Relaxed structures from a DFT study of a Si dangling bond (backed by two C and one N) near the interface of nitrided SiO2 on 4H-SiC(11-20)

They can include metastable forms and reference structures, such as a clean host or a free molecule. Learned potentials proposed many of the starting structures, and made any amorphous part.

A reaction's end (C68ClH5N12O60Si107), relaxed in r2SCAN:
253
Lattice="10.6618 0 0 0 10.0772 0 0.2082 1.0451 27.3764" pbc="T T T"
Si 2.632 0.178 0.591
C 2.722 2.14 0.564
Si 0.947 2.89 0.63
Si 8.013 0.407 0.718
Si 9.948 5.395 0.677
Si 6.194 7.825 0.705
C 6.299 9.698 0.694
Si 6.269 2.863 0.778
N 0.874 4.653 0.845
Si 4.589 5.298 0.778
Si 0.93 7.852 0.761
N 1.001 9.615 0.842
N 7.854 2.158 0.898
N 6.212 4.616 0.893
N 4.621 7.049 0.903
N 10.005 7.146 0.892
C 0.038 2.136 2.124
C 8.932 4.676 2.117
C 7.202 7.181 2.145
C 3.615 9.668 2.12
C 8.959 9.709 2.149
Si 0.071 0.248 2.162
Si 5.372 0.272 2.192
C 5.345 2.155 2.238
Si 3.58 2.753 2.2
Si 8.91 2.785 2.166
C 3.58 4.651 2.216
Si 1.817 5.282 2.195
Si 7.164 5.294 2.192
C 1.871 7.163 2.209
Si 3.641 7.763 2.202
Si 8.976 7.808 2.173
Si 2.715 0.227 3.703
Si 8.065 0.256 3.724
C 2.69 2.126 3.721
C 8.06 2.159 3.737
Si 0.915 2.76 3.713
C 0.932 4.653 3.739
Si 9.819 5.291 3.717
C 9.827 7.192 3.74
Si 0.953 7.802 3.744
Si 6.294 7.807 3.725
C 0.934 9.695 3.731
C 6.282 9.699 3.72
Si 6.268 2.775 3.754
C 6.282 4.669 3.752
Si 4.491 5.283 3.756
C 4.513 7.184 3.759
Si 0.056 0.247 5.272
Si 5.389 0.246 5.263
C 0.045 2.141 5.264
C 5.376 2.142 5.277
Si 3.595 2.758 5.267
Si 8.934 2.769 5.273
C 3.6 4.648 5.282
C 8.935 4.659 5.262
Si 1.823 5.281 5.275
Si 7.16 5.291 5.281
C 1.837 7.178 5.278
C 7.171 7.185 5.267
Si 3.616 7.804 5.283
Si 8.945 7.808 5.275
C 3.609 9.693 5.256
C 8.941 9.696 5.266
C 2.711 2.139 6.81
C 8.042 2.144 6.807
Si 0.935 2.763 6.804
Si 6.265 2.768 6.81
C 0.937 4.652 6.812
C 6.269 4.657 6.816
Si 4.492 5.283 6.817
Si 9.826 5.288 6.804
C 4.499 7.18 6.821
C 9.832 7.181 6.809
Si 0.946 7.803 6.811
Si 6.275 7.806 6.804
C 0.942 9.692 6.816
C 6.272 9.694 6.803
Si 2.717 10.323 6.805
Si 8.05 10.326 6.804
C 5.373 2.142 8.339
C 10.708 2.139 8.343
Si 8.931 2.764 8.34
C 8.934 4.653 8.343
Si 1.825 5.283 8.347
Si 7.159 5.287 8.348
C 1.834 7.178 8.343
C 7.165 7.181 8.338
Si 8.942 7.803 8.342
C 3.604 9.694 8.35
C 8.939 9.691 8.343
Si 5.382 10.325 8.338
Si 3.598 2.764 8.352
C 3.601 4.653 8.351
Si 3.609 7.804 8.356
Si 10.715 10.322 8.359
C 2.704 2.139 9.898
C 8.035 2.14 9.868
Si 0.927 2.757 9.886
Si 6.258 2.767 9.871
C 0.933 4.647 9.882
C 6.267 4.656 9.885
Si 4.492 5.285 9.886
Si 9.819 5.281 9.883
C 4.503 7.182 9.897
C 9.834 7.175 9.873
Si 0.95 7.799 9.878
Si 6.28 7.805 9.875
C 0.942 9.688 9.912
C 6.272 9.693 9.87
Si 2.717 10.32 9.899
Si 8.051 10.323 9.88
C 5.366 2.15 11.4
C 10.699 2.132 11.42
Si 3.58 2.767 11.442
Si 8.914 2.751 11.407
C 8.92 4.647 11.427
C 3.612 4.66 11.422
Si 1.826 5.272 11.414
Si 7.146 5.289 11.423
C 1.841 7.179 11.403
C 7.17 7.186 11.406
Si 3.623 7.802 11.442
Si 8.958 7.802 11.408
C 3.603 9.698 11.449
C 8.936 9.691 11.421
Si 5.391 10.326 11.403
Si 10.712 10.313 11.465
C 8.007 2.13 12.937
Si 6.241 2.769 12.946
Si 9.84 5.288 12.944
C 9.877 7.175 12.94
C 6.289 9.694 12.945
C 2.655 2.142 13.031
Si 0.876 2.724 12.996
C 0.924 4.627 12.958
C 6.261 4.661 13.004
Si 4.476 5.29 12.984
C 4.545 7.173 13.014
Si 0.984 7.794 12.959
Si 6.311 7.798 12.967
Si 2.698 10.334 13.002
Si 8.066 10.303 12.981
C 0.94 9.683 13.078
N 5.224 2.138 14.237
N 1.999 7.104 14.22
N 10.538 2.014 14.304
N 3.486 4.621 14.295
N 7.313 7.136 14.27
N 8.998 9.586 14.335
Si 8.943 2.768 14.43
Si 1.876 5.369 14.389
Si 7.243 5.376 14.45
Si 8.928 7.822 14.421
Si 5.345 10.451 14.369
Si 3.641 2.869 14.454
C 8.997 4.67 14.537
Si 3.572 7.812 14.482
C 3.645 9.679 14.481
Si 10.581 10.345 14.57
H 3.138 10.04 15.387
H 8.139 2.199 15.495
O 6.322 10.102 15.599
O 0.922 5.15 15.711
O 9.647 7.116 15.724
O 6.502 4.885 15.809
Si 9.99 5.508 15.919
O 4.104 7.264 15.922
O 3.146 2.513 15.987
O 0.427 9.967 16.105
O 4.151 4.681 17.071
Si 5.731 5.012 17.202
Si 6.304 9.958 17.18
H 7.872 3.04 17.411
Si 3.302 3.347 17.385
Si 4.59 7.513 17.442
O 9.604 5.143 17.451
O 5.054 9.043 17.599
O 7.689 9.318 17.633
Cl 8.884 2.297 17.683
O 5.837 6.521 17.746
Si 0.566 9.965 17.742
O 6.16 1.323 17.829
O 1.876 3.653 18.037
O 6.356 3.92 18.221
O 1.947 9.275 18.22
O 0.628 1.402 18.276
O 4.113 2.574 18.566
O 3.453 7.247 18.56
O 10.042 9.206 18.558
Si 5.71 2.525 18.767
Si 9.961 5.067 19.028
Si 8.493 9.276 19.025
Si 1.062 2.719 19.081
O 0.473 6.147 19.337
Si 2.757 8.467 19.369
O 10.491 3.633 19.569
O 7.905 7.983 19.792
O 8.682 5.48 19.95
O 8.227 10.543 20.004
O 3.928 9.35 20.058
O 1.973 2.267 20.322
O 6.25 2.304 20.255
O 1.813 7.948 20.583
Si 0.675 6.831 20.794
Si 8.456 6.858 20.797
Si 7.173 1.187 20.997
O 9.906 7.434 21.278
Si 4.545 9.756 21.495
O 6.128 10.122 21.495
Si 2.407 1.868 21.801
O 3.759 1.013 21.926
O 1.035 5.716 21.919
O 7.468 6.619 22.045
O 8.033 1.963 22.132
O 1.179 1.036 22.472
O 4.286 8.531 22.517
O 2.71 3.19 22.681
O 9.679 4.111 22.655
O 6.996 4.215 22.945
Si 8.32 3.277 23.045
Si 10.836 5.152 23.175
Si 6.836 5.79 23.301
O 5.298 6.291 23.567
Si 4.928 7.866 23.839
O 10.169 6.366 23.977
O 6.376 8.531 24.05
Si 1.02 10.866 24.065
Si 2.316 3.405 24.23
O 1.193 4.547 24.264
O 10.131 10.725 24.423
O 1.912 9.606 24.502
O 8.579 2.791 24.576
O 7.681 5.98 24.679
O 1.64 2.069 24.843
O 8.875 8.262 25.04
O 7.553 10.525 25.001
O 3.604 3.761 25.111
Si 9.088 6.663 25.117
O 3.995 8.222 25.127
Si 8.89 1.332 25.186
Si 7.419 8.937 25.187
Si 2.843 9.183 25.756
Si 4.047 4.006 26.634
O 9.53 6.129 26.58
O 6.897 8.405 26.615
O 3.39 10.497 26.606
O 9.167 1.31 26.772
O 5.598 3.484 26.829
H 0.413 3.623 26.772
O 4.113 5.635 26.847
O 1.874 8.381 26.777
H 5.968 11.09 27.179

A reaction's end (C68ClH5N12O60Si107), relaxed in r2SCAN:
253
Lattice="10.6618 0 0 0 10.0772 0 0.2082 1.0451 27.3764" pbc="T T T"
Si 2.637 0.178 0.592
C 2.727 2.139 0.558
Si 0.951 2.889 0.629
Si 8.019 0.407 0.725
Si 9.953 5.394 0.68
Si 6.2 7.824 0.706
C 6.305 9.697 0.698
Si 6.272 2.862 0.777
N 0.878 4.652 0.848
Si 4.591 5.295 0.773
Si 0.936 7.85 0.766
N 1.007 9.613 0.847
N 7.857 2.158 0.904
N 6.215 4.614 0.894
N 4.626 7.046 0.903
N 10.011 7.145 0.896
C 0.044 2.136 2.127
C 8.937 4.676 2.122
C 7.207 7.18 2.149
C 3.62 9.668 2.123
Si 0.077 0.247 2.166
Si 5.377 0.272 2.195
C 5.35 2.155 2.24
Si 3.585 2.753 2.196
Si 8.915 2.786 2.171
C 3.585 4.65 2.215
Si 1.822 5.282 2.197
Si 7.167 5.293 2.193
C 1.876 7.163 2.215
Si 3.647 7.762 2.202
Si 8.981 7.808 2.177
C 8.964 9.709 2.156
Si 2.721 0.228 3.705
Si 8.071 0.257 3.731
C 2.696 2.127 3.721
C 8.066 2.16 3.746
Si 0.921 2.761 3.715
C 0.937 4.654 3.742
Si 9.824 5.292 3.721
C 9.832 7.193 3.745
Si 0.959 7.803 3.748
Si 6.3 7.808 3.728
C 0.941 9.696 3.735
C 6.288 9.7 3.725
Si 6.273 2.776 3.757
C 6.287 4.67 3.755
Si 4.496 5.284 3.756
C 4.519 7.184 3.761
Si 0.062 0.249 5.277
Si 5.396 0.248 5.268
C 0.052 2.143 5.268
C 5.383 2.144 5.282
Si 3.602 2.76 5.268
Si 8.941 2.771 5.283
C 3.606 4.65 5.284
C 8.941 4.66 5.269
Si 1.829 5.282 5.278
Si 7.166 5.293 5.285
C 1.843 7.18 5.282
C 7.177 7.187 5.272
Si 3.622 7.806 5.285
Si 8.951 7.81 5.28
C 3.616 9.695 5.26
C 8.947 9.698 5.274
C 2.718 2.142 6.813
C 8.05 2.147 6.824
Si 0.942 2.766 6.807
Si 6.272 2.771 6.815
C 0.943 4.655 6.816
C 6.276 4.66 6.822
Si 4.498 5.286 6.819
Si 9.832 5.29 6.81
C 4.506 7.183 6.823
C 9.838 7.184 6.816
Si 0.952 7.806 6.814
Si 6.282 7.809 6.808
C 0.949 9.695 6.821
C 6.279 9.697 6.81
Si 2.724 10.326 6.808
Si 8.056 10.33 6.814
C 5.383 2.147 8.345
C 10.716 2.142 8.347
C 1.842 7.182 8.346
C 7.173 7.186 8.342
Si 8.949 7.808 8.348
Si 5.39 10.33 8.347
Si 3.607 2.768 8.355
Si 8.94 2.768 8.361
C 3.609 4.657 8.355
C 8.941 4.657 8.351
Si 1.832 5.288 8.35
Si 7.167 5.293 8.355
Si 3.617 7.808 8.358
C 3.612 9.698 8.354
C 8.946 9.697 8.355
Si 10.723 10.326 8.363
C 2.715 2.144 9.902
C 8.044 2.146 9.906
Si 0.934 2.763 9.887
Si 6.269 2.774 9.876
C 0.941 4.653 9.886
C 6.276 4.662 9.894
Si 4.502 5.29 9.889
Si 9.825 5.285 9.89
C 4.513 7.187 9.896
C 9.841 7.181 9.881
Si 0.959 7.804 9.881
Si 6.288 7.81 9.879
C 0.95 9.693 9.915
C 6.281 9.698 9.882
Si 2.727 10.325 9.903
Si 8.057 10.329 9.895
C 10.701 2.138 11.418
C 5.393 2.158 11.402
Si 3.599 2.771 11.443
C 3.624 4.664 11.426
C 8.924 4.651 11.438
Si 1.838 5.278 11.415
Si 7.151 5.297 11.437
C 1.854 7.184 11.402
C 7.178 7.193 11.411
Si 3.635 7.807 11.441
Si 8.965 7.812 11.415
C 8.938 9.705 11.439
Si 5.405 10.334 11.418
Si 8.922 2.758 11.455
C 3.617 9.704 11.452
Si 10.718 10.317 11.466
Si 9.85 5.302 12.94
C 9.89 7.184 12.94
C 2.656 2.146 13.014
Si 0.898 2.732 12.971
Si 6.245 2.78 12.965
C 0.932 4.635 12.957
C 6.268 4.67 13.028
Si 4.482 5.296 12.991
C 4.556 7.178 13.007
Si 0.996 7.797 12.957
Si 6.322 7.806 12.973
C 6.298 9.701 12.975
Si 2.706 10.337 12.999
Si 8.075 10.308 13.017
C 8.024 2.14 13.066
C 0.951 9.683 13.067
N 5.168 2.124 14.166
N 2.007 7.108 14.221
N 10.597 2.017 14.284
N 3.485 4.627 14.297
N 7.332 7.154 14.268
N 9.017 9.589 14.342
Si 3.613 2.876 14.445
Si 1.879 5.376 14.396
Si 8.945 7.832 14.422
Si 5.33 10.461 14.384
Si 9.053 2.81 14.503
C 9.011 4.693 14.532
Si 7.247 5.399 14.477
Si 3.584 7.811 14.474
C 3.641 9.676 14.483
Si 10.608 10.338 14.559
H 3.128 10.028 15.389
O 0.922 5.159 15.718
O 9.666 7.137 15.725
O 6.265 10.242 15.675
O 6.522 5.003 15.864
Si 9.99 5.528 15.911
O 4.157 7.248 15.886
O 3.145 2.53 15.991
O 0.458 9.916 16.074
H 5.528 2.645 16.193
Cl 8.533 2.208 16.393
H 6.211 2.752 16.429
O 4.164 4.679 17.112
Si 6.294 9.973 17.245
Si 5.75 5.025 17.271
Si 3.314 3.341 17.414
O 9.533 5.131 17.406
Si 4.569 7.517 17.425
O 5.026 9.049 17.582
O 7.684 9.279 17.618
Si 0.522 9.976 17.715
O 5.796 6.539 17.824
O 6.262 1.227 18.117
O 0.434 1.443 18.137
O 1.868 3.614 18.053
O 6.381 3.967 18.32
O 1.926 9.4 18.277
O 3.343 7.267 18.448
O 10.029 9.18 18.541
O 4.154 2.553 18.566
Si 5.754 2.56 18.84
Si 0.929 2.693 19.003
Si 9.855 5.048 18.985
Si 8.484 9.305 19.02
O 0.428 6.045 19.333
Si 2.722 8.466 19.339
O 10.281 3.547 19.406
O 8.6 5.516 19.905
O 7.886 8.056 19.852
O 8.244 10.627 19.946
O 3.955 9.238 20.043
O 1.784 2.226 20.288
O 6.262 2.403 20.355
O 1.776 7.902 20.528
Si 0.654 6.776 20.764
Si 8.426 6.875 20.793
Si 7.184 1.22 20.988
O 9.899 7.39 21.264
O 6.131 10.137 21.442
Si 4.55 9.754 21.45
Si 2.343 1.842 21.736
O 3.72 1.019 21.767
O 1.038 5.689 21.908
O 7.46 6.617 22.052
O 8.054 1.936 22.161
O 1.173 0.981 22.468
O 4.294 8.586 22.541
O 2.678 3.152 22.634
O 9.681 4.099 22.644
O 7.002 4.209 22.961
Si 8.325 3.266 23.054
Si 0.179 5.134 23.169
Si 6.834 5.787 23.307
O 5.299 6.305 23.565
Si 4.941 7.885 23.841
O 10.175 6.344 23.98
O 6.394 8.537 24.052
Si 1.031 10.84 24.064
Si 2.328 3.381 24.195
O 1.205 4.523 24.247
O 10.145 10.716 24.441
O 1.92 9.582 24.511
O 8.599 2.792 24.588
O 7.681 5.982 24.685
O 1.664 2.047 24.823
O 8.89 8.255 25.04
O 7.57 10.525 25.017
O 3.612 3.748 25.087
Si 9.094 6.654 25.117
O 4.016 8.224 25.14
Si 8.906 1.332 25.198
Si 7.436 8.935 25.191
Si 2.855 9.175 25.764
Si 4.05 4 26.616
O 9.535 6.126 26.583
O 6.913 8.402 26.619
O 3.396 10.495 26.61
O 9.181 1.313 26.785
O 5.602 3.481 26.826
H 0.415 3.623 26.772
O 4.117 5.628 26.84
O 1.888 8.375 26.789
H 5.976 11.089 27.183

A reaction's end (C68ClH5N12O60Si107), relaxed in r2SCAN:
253
Lattice="10.6618 0 0 0 10.0772 0 0.2082 1.0451 27.3764" pbc="T T T"
Si 2.633 0.187 0.597
C 2.722 2.15 0.579
Si 0.947 2.9 0.639
Si 8.014 0.416 0.726
Si 9.947 5.405 0.677
Si 6.196 7.835 0.707
C 6.3 9.708 0.698
Si 6.271 2.875 0.787
N 0.874 4.664 0.849
Si 4.592 5.312 0.79
Si 0.929 7.862 0.765
N 1.002 9.625 0.848
N 7.855 2.168 0.903
N 6.214 4.627 0.901
N 4.623 7.061 0.91
N 10.004 7.155 0.894
C 0.039 2.147 2.132
C 8.934 4.687 2.121
C 7.203 7.192 2.15
C 3.616 9.68 2.127
Si 0.072 0.259 2.168
Si 5.373 0.283 2.197
C 5.347 2.167 2.246
Si 3.582 2.765 2.211
Si 8.911 2.796 2.171
C 3.582 4.663 2.225
Si 1.818 5.294 2.199
Si 7.166 5.306 2.198
C 1.871 7.175 2.214
Si 3.643 7.775 2.208
Si 8.977 7.819 2.177
C 8.96 9.72 2.156
Si 2.716 0.239 3.709
Si 8.066 0.268 3.73
C 2.691 2.138 3.73
C 8.061 2.171 3.743
Si 0.916 2.772 3.719
C 0.933 4.665 3.744
Si 9.82 5.303 3.721
C 9.828 7.204 3.744
Si 0.955 7.814 3.749
Si 6.295 7.819 3.729
C 0.936 9.707 3.737
C 6.283 9.711 3.725
Si 6.269 2.788 3.761
C 6.283 4.682 3.758
Si 4.492 5.295 3.764
C 4.514 7.196 3.766
Si 0.057 0.26 5.278
Si 5.39 0.26 5.269
C 0.046 2.154 5.27
C 5.377 2.155 5.284
Si 3.596 2.771 5.274
Si 8.935 2.782 5.278
C 3.601 4.661 5.289
C 8.936 4.672 5.266
Si 1.824 5.294 5.28
Si 7.162 5.304 5.286
C 1.838 7.191 5.283
C 7.172 7.198 5.272
Si 3.617 7.817 5.288
Si 8.947 7.821 5.279
C 3.61 9.706 5.263
C 8.942 9.709 5.272
Si 2.718 0.26 6.811
Si 8.051 0.263 6.81
C 2.711 2.153 6.817
C 8.043 2.157 6.811
Si 0.936 2.777 6.81
Si 6.266 2.781 6.816
C 0.938 4.666 6.816
C 6.27 4.67 6.82
Si 4.493 5.297 6.822
Si 9.827 5.301 6.807
C 4.5 7.194 6.826
C 9.833 7.195 6.813
Si 0.947 7.817 6.815
Si 6.276 7.82 6.809
C 0.943 9.706 6.822
C 6.273 9.708 6.809
C 5.373 2.157 8.345
C 10.708 2.153 8.348
Si 8.932 2.779 8.344
C 8.935 4.668 8.344
C 1.836 7.193 8.347
C 7.167 7.196 8.342
Si 8.943 7.818 8.346
C 8.94 9.706 8.349
Si 5.382 10.34 8.345
Si 3.599 2.779 8.359
C 3.602 4.668 8.356
Si 1.827 5.298 8.351
Si 7.16 5.302 8.351
Si 3.611 7.819 8.362
C 3.605 9.708 8.357
Si 10.716 10.337 8.364
C 2.705 2.154 9.905
C 8.036 2.155 9.872
Si 0.929 2.773 9.891
Si 6.258 2.782 9.876
C 0.935 4.663 9.885
C 6.268 4.671 9.886
Si 4.494 5.3 9.89
Si 9.821 5.297 9.882
C 4.504 7.197 9.902
C 9.836 7.191 9.877
Si 0.952 7.815 9.883
Si 6.281 7.821 9.879
C 0.943 9.704 9.917
C 6.273 9.709 9.878
Si 2.719 10.335 9.906
Si 8.051 10.339 9.885
C 10.7 2.149 11.426
C 5.366 2.165 11.405
Si 3.58 2.782 11.45
Si 8.915 2.768 11.408
C 3.613 4.675 11.426
C 8.922 4.664 11.422
Si 1.829 5.287 11.416
Si 7.147 5.305 11.422
C 1.843 7.196 11.407
C 7.171 7.203 11.409
Si 3.625 7.817 11.448
Si 8.959 7.82 11.41
C 8.938 9.708 11.427
Si 5.391 10.341 11.412
C 3.605 9.713 11.457
Si 10.714 10.329 11.469
C 8.007 2.146 12.936
Si 6.24 2.784 12.95
Si 9.846 5.312 12.932
C 9.879 7.199 12.941
C 2.655 2.158 13.043
Si 0.875 2.741 13.004
C 0.927 4.644 12.958
C 6.261 4.676 12.998
Si 4.476 5.305 12.988
C 4.546 7.188 13.018
Si 0.986 7.811 12.963
Si 6.312 7.814 12.971
C 6.291 9.711 12.957
Si 2.701 10.349 13.012
Si 8.067 10.321 12.986
C 0.941 9.701 13.082
N 5.228 2.149 14.243
N 1.998 7.119 14.224
N 10.527 2.033 14.314
N 3.486 4.636 14.3
N 7.314 7.153 14.272
Si 8.938 2.81 14.418
Si 1.875 5.383 14.394
Si 7.247 5.39 14.44
Si 8.928 7.838 14.425
N 8.996 9.609 14.351
Si 5.346 10.464 14.384
Si 3.645 2.885 14.467
C 9.003 4.7 14.507
Si 3.574 7.82 14.491
C 3.647 9.689 14.492
Si 10.586 10.361 14.573
H 3.139 10.05 15.397
H 8.07 2.353 15.487
O 6.307 10.104 15.629
O 0.914 5.164 15.711
O 9.644 7.129 15.729
O 6.517 4.871 15.785
Si 9.978 5.515 15.9
O 4.105 7.252 15.921
O 3.16 2.528 16.002
O 0.431 9.973 16.105
H 8.467 1.192 16.83
O 4.202 4.679 17.072
Si 5.793 4.987 17.201
Si 6.265 9.926 17.211
Si 3.334 3.363 17.401
O 9.545 5.103 17.406
Si 4.61 7.456 17.441
Cl 8.958 2.062 17.628
O 5.031 9 17.621
O 7.676 9.31 17.647
O 5.897 6.51 17.712
Si 0.614 9.919 17.739
O 6.152 1.288 17.864
O 1.901 3.686 18.043
O 6.407 3.916 18.233
O 1.924 9.066 18.154
O 0.916 1.31 18.312
O 4.144 2.592 18.583
O 3.51 7.14 18.582
O 10.047 9.234 18.559
Si 5.753 2.536 18.768
Si 9.9 4.991 18.978
Si 8.501 9.263 19.037
Si 1.093 2.712 19.054
O 0.454 6.006 19.333
Si 2.75 8.348 19.349
O 10.371 3.49 19.384
O 7.93 7.944 19.773
O 8.647 5.417 19.925
O 3.869 9.29 20.047
O 8.223 10.506 20.041
O 6.28 2.307 20.261
O 1.925 2.443 20.395
O 1.809 7.82 20.559
Si 0.666 6.714 20.778
Si 8.446 6.8 20.775
Si 7.154 1.161 21.008
O 9.908 7.339 21.257
Si 4.501 9.739 21.464
O 6.086 10.095 21.457
O 3.735 1.021 21.844
Si 2.405 1.913 21.814
O 1.024 5.62 21.92
O 7.455 6.583 22.025
O 7.993 1.92 22.173
O 1.185 1.069 22.489
O 4.254 8.547 22.528
O 9.64 4.077 22.649
O 2.765 3.184 22.74
O 6.963 4.196 22.96
Si 8.282 3.25 23.06
Si 10.807 5.101 23.181
Si 6.818 5.778 23.297
O 5.287 6.3 23.558
Si 4.918 7.875 23.836
O 10.155 6.335 23.968
O 6.369 8.536 24.045
Si 1.027 10.87 24.077
Si 2.315 3.396 24.267
O 1.148 4.494 24.281
O 10.136 10.733 24.432
O 1.914 9.6 24.502
O 8.561 2.788 24.595
O 7.668 5.976 24.672
O 1.661 2.05 24.882
O 8.87 8.251 25.025
O 7.558 10.519 25.009
O 3.591 3.791 25.141
Si 9.079 6.652 25.11
O 3.998 8.226 25.135
Si 8.89 1.329 25.197
Si 7.417 8.931 25.183
Si 2.844 9.187 25.76
O 9.527 6.135 26.579
O 6.899 8.408 26.617
O 3.39 10.501 26.614
Si 4.046 4.023 26.657
O 9.17 1.312 26.782
O 5.598 3.497 26.84
H 0.416 3.629 26.781
O 1.872 8.389 26.782
O 4.113 5.652 26.862
H 5.971 11.101 27.183
